Relaxed structures from a DFT study of P on S's site in ZnS (F-43m)

They can include metastable forms and reference structures, such as a clean host or a free molecule. Learned potentials proposed many of the starting structures, and made any amorphous part.

A periodic cell (PS127Zn128, charge +1), relaxed in DD-r2SCAN (18.4% exact exchange):
256
Lattice="-10.7866 10.7866 10.7866 10.7866 -10.7866 10.7866 10.7866 10.7866 -10.7866" pbc="T T T"
Zn 10.786 8.193 -8.09
S 9.371 6.974 -6.683
Zn 10.658 5.52 -5.453
Zn 5.394 5.413 -5.385
Zn 8.018 8.23 -5.32
S 12.117 6.729 -4.092
S 6.735 6.768 -4.036
S 9.442 9.503 -4.003
S 6.731 12.151 -4.032
S 4.036 14.833 -4.036
Zn 10.766 2.732 -2.698
Zn 16.191 2.695 -2.685
Zn 8.094 5.407 -2.715
Zn 13.44 5.407 -2.701
Zn 5.384 8.101 -2.685
Zn 10.784 8.098 -2.715
Zn 2.698 10.784 -2.698
Zn 8.08 10.827 -2.664
Zn 5.382 13.49 -2.685
Zn 2.705 16.199 -2.695
S 4.057 1.365 -1.358
S 6.761 4.047 -1.366
S 12.129 4.046 -1.353
S 4.054 6.725 -1.355
S 9.446 6.745 -1.364
S 14.815 6.739 -1.368
S 6.741 9.445 -1.342
S 4.039 12.129 -1.341
S 6.723 14.834 -1.328
S 1.359 14.855 -1.339
Zn 5.426 0.041 -0.009
Zn 10.781 0 0.001
Zn 16.183 0.003 0.001
Zn 2.705 2.706 -0.007
Zn 8.105 2.708 -0.009
Zn 13.475 2.692 0.001
Zn 5.41 5.384 -0.01
Zn 10.782 5.403 -0.001
Zn 16.157 5.39 -0.009
Zn 2.708 8.055 -0.005
Zn 8.096 8.09 -0.009
Zn 13.469 8.085 -0.009
Zn 5.392 10.783 0.003
Zn 2.69 13.49 -0.014
Zn 5.374 16.193 0.005
Zn 0.107 16.251 0.073
S 9.433 -1.347 1.348
S 14.841 -1.347 1.35
S 20.209 -1.29 1.334
S 12.132 1.343 1.345
S 1.353 1.37 1.345
S 6.766 1.372 1.349
S 17.513 1.372 1.34
S 4.058 4.047 1.344
S 9.451 4.045 1.345
S 14.814 4.048 1.342
S 1.354 6.722 1.345
S 6.764 6.725 1.338
S 12.129 6.744 1.346
S 4.074 9.391 1.341
S 9.438 9.44 1.344
S 1.415 11.989 1.288
S 1.406 17.761 1.282
S 4.086 -1.284 1.353
S 6.726 12.139 1.357
S 4.001 14.849 1.357
P -0.797 15.101 1.901
Zn -0.197 12.99 2.5
Zn 2.636 16.306 2.569
Zn 5.374 -2.689 2.695
Zn 10.786 -2.69 2.696
Zn 16.199 -2.69 2.702
Zn 2.711 0.04 2.697
Zn 8.087 -0.001 2.698
Zn 13.486 -0.001 2.696
Zn 18.863 0.037 2.698
Zn 0.001 2.707 2.699
Zn 5.409 2.709 2.697
Zn 10.786 2.69 2.697
Zn 16.166 2.708 2.696
Zn 2.709 5.381 2.699
Zn 8.107 5.389 2.698
Zn 13.465 5.387 2.697
Zn -0.001 8.043 2.697
Zn 5.419 8.052 2.696
Zn 10.785 8.096 2.697
Zn 2.718 10.68 2.7
Zn 8.09 10.787 2.691
Zn 5.391 13.518 2.676
Zn -2.624 16.251 2.805
S 0.777 15.114 3.475
S 14.84 -4.037 4.041
S 6.731 -1.347 4.047
S 12.137 -1.346 4.044
S 17.489 -1.284 4.044
S 9.439 1.343 4.049
S 14.808 1.37 4.043
S 12.122 4.044 4.049
S 17.518 4.046 4.047
S 9.444 6.744 4.047
S 6.756 9.418 4.04
S 4.056 12.099 4.008
S 9.434 12.13 4.043
S 6.736 14.832 4.04
S 3.997 17.516 4.028
S 1.363 -1.288 4.06
S -1.352 1.37 4.051
S 4.062 1.374 4.056
S 1.355 4.048 4.052
S 6.759 4.048 4.052
S -1.353 6.722 4.051
S 4.064 6.723 4.053
S 14.809 6.724 4.054
S 1.357 9.383 4.055
S -1.41 11.989 4.112
S -4.037 14.855 4.057
Zn 2.685 -2.673 5.382
Zn 8.08 -2.702 5.38
Zn 13.488 -2.693 5.388
Zn 0 0.04 5.409
Zn 5.394 0.009 5.396
Zn 10.792 0.001 5.392
Zn 16.149 0.041 5.403
Zn -2.705 2.706 5.403
Zn 2.706 2.709 5.403
Zn 8.099 2.694 5.395
Zn 13.47 2.707 5.401
Zn 0.001 5.381 5.406
Zn 5.419 5.389 5.407
Zn 10.792 5.403 5.396
Zn 16.17 5.386 5.399
Zn 2.716 8.047 5.413
Zn -2.703 8.055 5.406
Zn 8.105 8.083 5.406
Zn 0.002 10.68 5.415
Zn 5.426 10.744 5.392
Zn -5.396 10.784 5.396
Zn 10.785 10.786 5.397
Zn -2.711 13.49 5.387
Zn 8.09 13.478 5.386
Zn 2.948 13.177 5.645
S 12.143 -4.062 6.72
S 6.721 -4.048 6.726
S 9.444 -1.367 6.729
S 4.042 -1.342 6.739
S 14.829 -1.343 6.742
S 9.444 4.046 6.747
S 4.048 9.43 6.746
S -4.038 12.129 6.737
S 6.731 12.134 6.734
S -6.733 14.833 6.733
S -1.34 14.849 6.699
S 4.027 14.844 6.725
S 12.13 1.349 6.753
S 1.358 1.374 6.76
S 6.753 1.351 6.757
S -1.354 4.047 6.756
S 4.061 4.054 6.758
S -4.052 6.725 6.751
S 1.355 6.723 6.761
S 6.76 6.736 6.765
S 12.13 6.75 6.751
S -1.356 9.391 6.772
S 9.439 9.439 6.752
S 1.31 12.099 6.753
Zn 8.08 -5.397 8.068
Zn 13.488 -5.401 8.08
Zn 5.383 -2.696 8.08
Zn 10.786 -2.737 8.062
Zn 2.698 0.009 8.092
Zn 8.096 -0.038 8.061
Zn -0.001 2.709 8.106
Zn 5.392 2.701 8.089
Zn 10.814 2.733 8.086
Zn -2.708 5.384 8.108
Zn 2.709 5.389 8.117
Zn 8.142 5.412 8.104
Zn -5.383 8.101 8.082
Zn -0.002 8.052 8.117
Zn 5.408 8.088 8.106
Zn 10.791 8.096 8.109
Zn 2.694 10.744 8.123
Zn -2.694 10.783 8.09
Zn 8.091 10.789 8.094
Zn -5.383 13.49 8.08
S 9.429 -9.415 9.423
S 6.731 -6.732 9.428
S 12.137 -6.741 9.429
S 9.431 -4.061 9.424
S 6.741 -1.353 9.438
S 12.152 -1.405 9.402
S 1.349 -1.347 9.428
S 9.485 1.312 9.429
S -6.734 6.768 9.432
S -4.04 9.445 9.439
S 6.749 9.439 9.447
S -1.34 12.139 9.423
S 4.037 12.134 9.428
S -1.348 1.372 9.464
S 4.059 1.351 9.45
S 1.355 4.048 9.456
S 6.771 4.058 9.469
S -1.359 6.725 9.461
S 4.068 6.736 9.458
S 9.471 6.731 9.483
S 1.342 9.418 9.453
Zn 7.857 2.395 10.554
Zn -8.018 8.23 10.715
Zn 10.787 -10.749 10.774
Zn 8.084 -8.08 10.782
Zn 10.785 -5.405 10.778
Zn 8.075 -2.733 10.772
Zn 10.804 -0.116 10.753
Zn 0 -0.001 10.784
Zn 5.364 -0.038 10.794
Zn -2.707 2.708 10.803
Zn 2.697 2.694 10.797
Zn 0 5.389 10.805
Zn 5.406 5.412 10.84
Zn -2.706 8.09 10.794
Zn 2.708 8.083 10.802
Zn 8.105 8.094 10.803
S 9.434 -6.739 12.132
S 6.726 -4.061 12.129
S 4.031 -1.367 12.142
S 9.432 -1.394 12.129
S 1.351 1.343 12.136
S -1.352 4.045 12.148
S 4.049 4.046 12.142
S -4.061 6.745 12.143
S 1.35 6.744 12.142
S 6.732 1.312 12.182
S 6.785 6.731 12.169
Zn 8.08 -5.405 13.482
Zn 5.365 -2.737 13.483
Zn 8.056 -0.116 13.502
Zn 2.694 0.001 13.489
Zn 0 2.69 13.483
Zn 5.389 2.733 13.512
Zn -2.699 5.403 13.479
Zn 2.699 5.403 13.49
S 6.704 -1.405 14.849
S 1.347 -1.346 14.834
S 4.056 1.349 14.827
S 1.351 4.044 14.819
S -1.351 6.744 14.826
Zn -5.399 5.407 16.138
Zn 2.691 -2.693 16.186
Zn 2.704 2.707 16.168
Zn -0.001 5.387 16.162
S 4.044 -1.343 17.526
S 1.346 1.37 17.506
S -1.356 4.048 17.512
Zn 2.706 0.041 18.847
Zn -0.001 2.708 18.863
S 1.346 -1.284 20.186

A periodic cell (PS127Zn128, net moment 1 μB), relaxed in DD-r2SCAN (18.4% exact exchange):
256
Lattice="-10.7866 10.7866 10.7866 10.7866 -10.7866 10.7866 10.7866 10.7866 -10.7866" pbc="T T T"
S 9.464 9.445 -9.432
Zn 10.808 8.08 -8.072
S 9.44 6.739 -6.739
S 6.748 9.445 -6.716
Zn 10.791 5.391 -5.388
Zn 8.107 8.08 -5.371
Zn 10.764 10.736 -5.415
Zn 5.383 10.804 -5.371
Zn 8.04 13.461 -5.415
S 9.438 4.044 -4.044
S 6.739 6.738 -4.042
S 12.141 6.734 -4.038
S 4.041 9.436 -4.042
S 9.443 9.409 -4.013
S 6.712 12.14 -4.013
S 4.037 14.838 -4.038
Zn 10.786 2.695 -2.696
Zn 2.7 5.398 -2.702
Zn 8.091 5.391 -2.694
Zn 13.487 5.387 -2.692
Zn 5.394 8.091 -2.693
Zn 10.794 8.072 -2.677
Zn 2.694 10.788 -2.694
Zn 8.089 10.786 -2.699
Zn 5.375 13.491 -2.677
Zn 2.69 16.184 -2.692
S 1.354 4.051 -1.356
S 9.438 1.347 -1.348
S 14.834 1.349 -1.345
S 6.742 4.044 -1.348
S 12.134 4.041 -1.346
S 4.046 6.743 -1.349
S 9.436 6.73 -1.336
S 1.347 9.439 -1.348
S 6.74 9.437 -1.345
S 4.033 12.134 -1.336
S 1.344 14.831 -1.346
Zn 0.021 0.017 -0.01
Zn 5.394 0 0
Zn 16.179 0.005 0
Zn 2.716 2.705 -0.018
Zn 8.089 2.695 0.001
Zn 13.48 2.696 0.002
Zn 5.396 5.396 0
Zn 10.787 5.386 0.008
Zn 2.699 8.093 0
Zn 8.089 8.09 0.002
Zn -0.002 10.786 0.001
Zn 5.393 10.786 0.002
Zn 2.689 13.484 0.008
Zn -0.001 16.178 0.002
S 4.048 -1.349 1.348
S 9.437 -1.349 1.348
S 6.74 1.349 1.35
S 12.134 1.346 1.349
S 1.379 1.353 1.319
S 4.049 4.049 1.347
S 14.827 4.047 1.346
S 1.351 6.747 1.347
S 12.133 6.742 1.349
S -1.349 9.438 1.35
S 9.438 9.439 1.348
S 6.742 12.135 1.348
S -1.351 14.831 1.349
S 4.044 14.83 1.349
S 1.35 17.524 1.346
S 14.839 -1.343 1.354
S 17.534 1.374 1.355
S 9.436 4.041 1.353
S 6.742 6.742 1.351
S 4.045 9.439 1.351
S 1.343 12.133 1.353
Zn 18.803 -0.074 2.622
Zn -0.023 2.674 2.646
Zn 5.394 -2.697 2.697
Zn 16.179 -2.697 2.702
Zn 2.693 -0.001 2.696
Zn 8.088 0 2.697
Zn 13.481 0.003 2.699
Zn 5.39 2.696 2.698
Zn 10.786 2.695 2.699
Zn 16.169 2.718 2.715
Zn -2.698 5.39 2.696
Zn 2.692 5.389 2.695
Zn 8.088 5.392 2.699
Zn 13.481 5.396 2.698
Zn -0.001 8.087 2.698
Zn 5.39 8.088 2.698
Zn 10.784 8.091 2.696
Zn -2.698 10.785 2.697
Zn 2.695 10.785 2.699
Zn 8.089 10.786 2.696
Zn -0.002 13.483 2.699
Zn 5.393 13.482 2.696
Zn -2.695 16.178 2.699
Zn 2.699 16.178 2.698
S 9.438 -4.045 4.044
S 14.834 -4.042 4.046
S 6.74 -1.347 4.045
S 12.134 -1.348 4.043
S 4.042 1.348 4.045
S 9.436 1.349 4.046
S 14.829 1.351 4.048
S 1.337 4.034 4.027
S 6.739 4.045 4.047
S 12.134 4.045 4.046
S -1.35 6.739 4.045
S 4.042 6.739 4.045
S 9.437 6.742 4.045
S -4.044 9.438 4.045
S 1.348 9.436 4.047
S 6.74 9.438 4.045
S -1.348 12.133 4.046
S 4.045 12.134 4.045
S -4.045 14.831 4.043
S 1.348 14.831 4.046
S 1.379 -1.378 4.05
P -1.294 1.404 4.101
Zn 10.786 -5.393 5.392
Zn 2.716 -2.715 5.402
Zn 8.089 -2.696 5.392
Zn 13.48 -2.695 5.393
Zn 5.39 0.001 5.393
Zn 10.786 0.002 5.392
Zn 2.678 2.69 5.387
Zn 8.088 2.698 5.395
Zn 13.481 2.701 5.398
Zn -0.007 5.376 5.387
Zn 5.387 5.391 5.395
Zn 10.785 5.394 5.393
Zn -2.696 8.087 5.393
Zn 2.693 8.085 5.395
Zn 8.087 8.089 5.393
Zn -5.393 10.786 5.392
Zn 0 10.785 5.395
Zn 5.392 10.785 5.393
Zn -2.695 13.483 5.392
Zn 2.697 13.482 5.393
Zn -5.392 16.178 5.393
S 9.438 -6.741 6.741
S 6.742 -4.045 6.741
S 12.134 -4.043 6.738
S 4.049 -1.35 6.746
S 9.436 -1.344 6.738
S 1.337 1.33 6.732
S 12.134 1.349 6.742
S 6.739 1.35 6.742
S -1.367 4.035 6.732
S 4.035 4.04 6.737
S 9.437 4.047 6.743
S -4.048 6.747 6.746
S 1.343 6.733 6.737
S 6.739 6.742 6.744
S 12.131 6.744 6.742
S -6.742 9.439 6.741
S -1.347 9.436 6.742
S 4.045 9.436 6.744
S 9.436 9.439 6.741
S -4.041 12.133 6.738
S 1.349 12.134 6.744
S 6.741 12.133 6.741
S -6.74 14.831 6.738
S 4.046 14.828 6.742
Zn 10.791 -8.085 8.088
Zn 8.091 -5.39 8.088
Zn 5.396 -2.697 8.093
Zn 10.787 -2.689 8.083
Zn 2.692 -0.002 8.086
Zn 8.088 0.002 8.089
Zn -0.007 2.69 8.073
Zn 5.387 2.698 8.088
Zn 10.785 2.696 8.091
Zn -2.699 5.39 8.087
Zn 2.694 5.391 8.088
Zn 8.087 5.394 8.091
Zn -5.394 8.093 8.093
Zn 0.001 8.085 8.088
Zn 5.394 8.091 8.093
Zn 10.786 8.092 8.088
Zn -8.088 10.788 8.088
Zn -2.696 10.785 8.089
Zn 2.697 10.785 8.091
Zn 8.092 10.789 8.088
Zn -5.387 13.484 8.083
Zn 5.395 13.483 8.088
S 9.44 -9.436 9.436
S 6.739 -6.739 9.435
S 4.046 -4.046 9.44
S 9.436 -4.033 9.427
S 1.352 -1.35 9.444
S 6.742 -1.346 9.439
S -1.349 1.348 9.437
S 4.042 1.349 9.436
S 9.437 1.348 9.439
S -4.048 4.049 9.444
S 1.343 4.04 9.43
S 6.739 4.047 9.439
S -6.743 6.743 9.44
S -1.349 6.739 9.436
S 4.045 6.742 9.439
S 9.439 6.744 9.441
S -9.437 9.436 9.435
S -4.043 9.439 9.439
S 1.349 9.436 9.439
S 6.746 9.443 9.446
S -6.731 12.134 9.427
Zn 8.107 -8.068 10.776
Zn 5.394 -5.39 10.788
Zn 10.794 -5.374 10.769
Zn 2.699 -2.697 10.79
Zn 8.089 -2.695 10.787
Zn -0.001 0.001 10.784
Zn 5.391 0.001 10.785
Zn -2.696 2.696 10.784
Zn 2.693 2.698 10.782
Zn 8.087 2.696 10.786
Zn -5.394 5.396 10.79
Zn 0.001 5.391 10.782
Zn 5.394 5.396 10.788
Zn -8.087 8.091 10.788
Zn -2.696 8.088 10.785
Zn 2.699 8.091 10.788
Zn 8.095 8.09 10.786
Zn -0.001 10.785 10.786
S 9.443 -6.71 12.106
S 6.74 -4.042 12.134
S 4.045 -1.346 12.136
S 6.74 1.348 12.135
S 1.348 1.35 12.133
S -1.347 4.045 12.133
S 4.045 4.047 12.133
S -4.043 6.742 12.136
S 1.349 6.742 12.133
S 6.746 6.749 12.14
Zn 5.393 -2.695 13.483
Zn 2.695 0.002 13.482
Zn 0 2.698 13.482
Zn 5.392 2.696 13.482
Zn -2.696 5.392 13.482
Zn 2.697 5.394 13.482
Zn -0.001 8.089 13.482
S 6.712 -6.71 14.837
S 4.033 -4.033 14.831
S 1.343 -1.344 14.83
S -1.348 1.349 14.83
S 4.045 1.348 14.831
S -4.041 4.041 14.83
S 1.349 4.047 14.831
S -6.731 6.73 14.831
Zn 5.375 -5.374 16.188
Zn 2.689 -2.689 16.181
Zn -0.002 0.002 16.18
Zn -2.695 2.695 16.18
Zn 2.697 2.696 16.179
Zn -5.387 5.386 16.181
S 1.348 1.349 17.528

A periodic cell (PS127Zn128, charge -1), relaxed in DD-r2SCAN (18.4% exact exchange):
256
Lattice="-10.7866 10.7866 10.7866 10.7866 -10.7866 10.7866 10.7866 10.7866 -10.7866" pbc="T T T"
Zn 8.091 10.775 -8.091
S 9.427 6.761 -6.722
S 6.735 9.444 -6.736
S 12.133 9.438 -6.743
S 9.436 12.133 -6.743
Zn 5.389 5.391 -5.389
Zn 8.091 8.094 -5.389
Zn 13.478 8.086 -5.397
Zn 5.391 10.789 -5.391
Zn 10.786 10.781 -5.396
S 4.054 14.833 -4.054
S 4.035 4.047 -4.035
S 14.841 4.043 -4.035
S 6.735 6.748 -4.039
S 12.133 6.74 -4.045
S 4.041 9.441 -4.042
S 9.436 9.448 -4.035
S 6.74 12.138 -4.043
Zn 16.184 2.695 -2.692
Zn 2.691 5.395 -2.692
Zn 8.091 5.392 -2.708
Zn 13.48 5.393 -2.702
Zn 5.391 8.092 -2.694
Zn 10.786 8.088 -2.702
Zn 2.692 10.791 -2.692
Zn 8.088 10.791 -2.692
Zn 5.387 13.484 -2.694
Zn 2.7 16.178 -2.701
S 9.439 1.35 -1.35
S 6.742 4.046 -1.35
S 12.133 4.044 -1.35
S 9.436 6.741 -1.35
S 1.367 14.842 -1.367
S 14.833 1.348 -1.345
S 4.047 1.352 -1.349
S 1.344 4.045 -1.344
S 4.042 6.742 -1.345
S 14.829 6.739 -1.349
S 1.346 9.439 -1.346
S 6.74 9.441 -1.345
S 12.131 9.436 -1.349
S 4.044 12.137 -1.346
Zn 5.397 0.005 -0.001
Zn 10.785 0.001 -0.002
Zn 2.695 2.695 0.001
Zn 8.091 2.699 -0.004
Zn 13.482 2.697 -0.002
Zn 18.878 2.693 0.002
Zn -0.002 5.397 0.002
Zn 5.394 5.393 -0.002
Zn 10.784 5.392 -0.004
Zn 2.694 8.096 0.001
Zn 8.09 8.089 -0.002
Zn 13.478 8.085 -0.001
Zn -0.002 10.812 0.002
Zn 5.387 10.789 0.001
Zn 2.67 13.485 0.002
Zn 8.085 13.485 0.002
Zn -0.041 16.14 0.04
Zn 5.381 16.178 0.002
Zn -0.002 21.561 0.002
S 4.054 -1.339 1.347
S 9.438 -1.348 1.349
S 1.347 1.346 1.347
S 17.529 1.346 1.35
S 6.745 1.352 1.349
S 12.13 1.352 1.348
S -1.349 4.045 1.349
S 4.044 4.045 1.349
S 9.438 4.045 1.349
S 14.831 4.045 1.349
S 1.347 6.744 1.35
S 6.745 6.738 1.348
S 12.13 6.738 1.349
S -1.349 9.444 1.349
S 9.438 9.438 1.349
S 6.739 12.136 1.35
P -1.349 14.832 1.349
S 4.039 14.832 1.349
S 1.367 17.548 1.338
S -1.349 20.219 1.349
S 14.822 -1.339 1.35
S 4.054 9.429 1.35
S 1.367 12.116 1.359
Zn 10.788 -2.697 2.696
Zn 16.175 -2.692 2.695
Zn 2.694 -0.006 2.696
Zn 8.09 0.001 2.699
Zn 13.478 0.005 2.698
Zn -0.002 2.693 2.695
Zn 5.394 2.697 2.699
Zn 10.784 2.699 2.701
Zn 16.18 2.695 2.696
Zn -2.695 5.397 2.695
Zn 2.695 5.395 2.696
Zn 8.091 5.392 2.701
Zn 13.482 5.393 2.699
Zn -0.002 8.102 2.695
Zn 5.397 8.085 2.698
Zn 10.785 8.089 2.699
Zn -2.695 10.812 2.695
Zn 2.7 10.783 2.695
Zn 8.087 10.787 2.696
Zn -0.041 13.523 2.657
Zn 5.381 13.485 2.695
Zn -2.657 16.14 2.657
Zn 2.671 16.178 2.695
Zn -0.002 18.851 2.695
S 6.74 -1.35 4.042
S 12.131 -1.346 4.046
S 4.042 1.348 4.042
S 9.436 1.35 4.047
S 14.829 1.352 4.046
S -4.042 4.045 4.041
S 1.344 4.045 4.041
S 6.742 4.044 4.047
S 12.133 4.046 4.047
S -1.347 6.744 4.044
S 4.047 6.738 4.046
S 9.439 6.741 4.047
S -4.044 9.439 4.044
S 6.744 9.436 4.046
S 6.739 14.83 4.044
S 4.044 17.527 4.044
S 14.825 -4.039 4.051
S 1.354 9.433 4.051
S -1.338 12.116 4.064
S 4.05 12.129 4.051
S -4.065 14.842 4.064
S 1.367 14.821 4.065
Zn 10.788 -5.394 5.393
Zn 8.088 -2.701 5.389
Zn 13.481 -2.694 5.396
Zn 5.391 -0.002 5.391
Zn 10.786 0.003 5.399
Zn -2.697 2.695 5.393
Zn 2.691 2.695 5.389
Zn 8.091 2.698 5.405
Zn 13.48 2.697 5.399
Zn -5.389 5.395 5.389
Zn -0.001 5.395 5.393
Zn 5.395 5.393 5.399
Zn 10.784 5.392 5.405
Zn -2.697 8.096 5.391
Zn 2.698 8.088 5.396
Zn 8.09 8.088 5.399
Zn -5.39 10.791 5.389
Zn -0.003 10.782 5.398
Zn 5.395 10.784 5.396
Zn -2.696 13.485 5.368
Zn 2.7 13.485 5.398
Zn -0.002 16.178 5.368
Zn 5.387 16.18 5.391
S 9.438 -6.742 6.742
S 6.74 -4.048 6.74
S 12.131 -4.044 6.744
S 4.041 -1.351 6.739
S 9.436 -1.358 6.732
S 1.345 1.348 6.74
S 6.735 1.343 6.736
S 12.133 1.35 6.742
S -1.349 4.045 6.742
S 4.035 4.043 6.732
S 9.438 4.045 6.748
S -4.042 6.742 6.74
S 1.348 6.738 6.744
S 6.743 6.74 6.742
S 12.14 6.748 6.736
S -6.739 9.441 6.739
S 4.048 9.435 6.745
S 9.439 9.448 6.732
S -4.044 12.137 6.741
S 1.354 12.129 6.748
S 6.744 12.134 6.744
S -1.349 14.832 6.736
S -1.347 9.429 6.751
Zn 10.785 -8.092 8.091
Zn 8.09 -5.391 8.091
Zn 5.391 -2.699 8.088
Zn 10.786 -2.691 8.093
Zn 2.694 -0.002 8.088
Zn 8.091 -0.004 8.086
Zn 0.002 2.697 8.091
Zn 5.389 2.699 8.086
Zn 10.784 2.698 8.116
Zn -2.699 5.393 8.091
Zn 2.702 5.393 8.093
Zn 8.091 5.392 8.116
Zn -5.392 8.092 8.088
Zn 0.001 8.085 8.095
Zn 5.397 8.086 8.095
Zn 10.784 8.094 8.086
Zn -8.088 10.789 8.088
Zn -2.697 10.789 8.085
Zn 2.698 10.784 8.092
Zn 8.09 10.781 8.093
Zn -5.391 13.484 8.085
Zn -0.002 13.485 8.078
S 9.439 -9.44 9.44
S 6.745 -6.741 9.443
S 9.436 -4.043 9.44
S 6.735 -1.354 9.433
S 4.039 1.343 9.433
S 9.427 1.329 9.419
S -1.349 1.352 9.443
S -4.048 4.046 9.44
S 1.35 4.044 9.44
S 6.722 4.034 9.419
S -6.736 6.748 9.433
S -1.349 6.738 9.443
S 4.045 6.74 9.44
S 9.448 6.761 9.419
S -9.433 9.444 9.433
S -4.042 9.441 9.438
S 1.348 9.436 9.442
S 6.743 9.438 9.44
Zn 5.394 -5.391 10.787
Zn 8.091 -2.685 10.789
Zn 0.002 0.001 10.787
Zn 5.389 -0.004 10.789
Zn 2.708 2.698 10.789
Zn 8.129 2.737 10.827
Zn 0.003 5.392 10.789
Zn 5.418 5.392 10.789
Zn -8.086 8.094 10.789
Zn -2.699 8.089 10.787
Zn 2.702 8.088 10.787
Zn 8.091 8.064 10.789
Zn 5.395 10.781 10.787
S 6.742 -4.043 12.134
S 4.035 -1.358 12.133
S 1.35 1.35 12.134
S 6.722 1.329 12.125
S -1.349 4.045 12.135
S 4.05 4.045 12.135
S -4.048 6.741 12.134
S 1.35 6.741 12.137
S 6.722 6.761 12.146
Zn 5.395 -2.691 13.483
Zn 2.702 0.003 13.483
Zn 0.003 2.699 13.482
Zn 5.418 2.698 13.482
Zn -2.701 5.392 13.482
Zn 2.708 5.392 13.482
Zn -5.4 8.088 13.483
S 4.047 -4.044 14.829
S 1.348 -1.346 14.829
S -1.349 1.352 14.828
S 4.045 1.35 14.83
S 1.35 4.046 14.831
S -1.349 6.738 14.828
Zn 2.698 -2.694 16.178
Zn 0.001 0.005 16.175
Zn -2.699 2.697 16.179
Zn 2.702 2.697 16.178
S 1.348 1.352 17.526
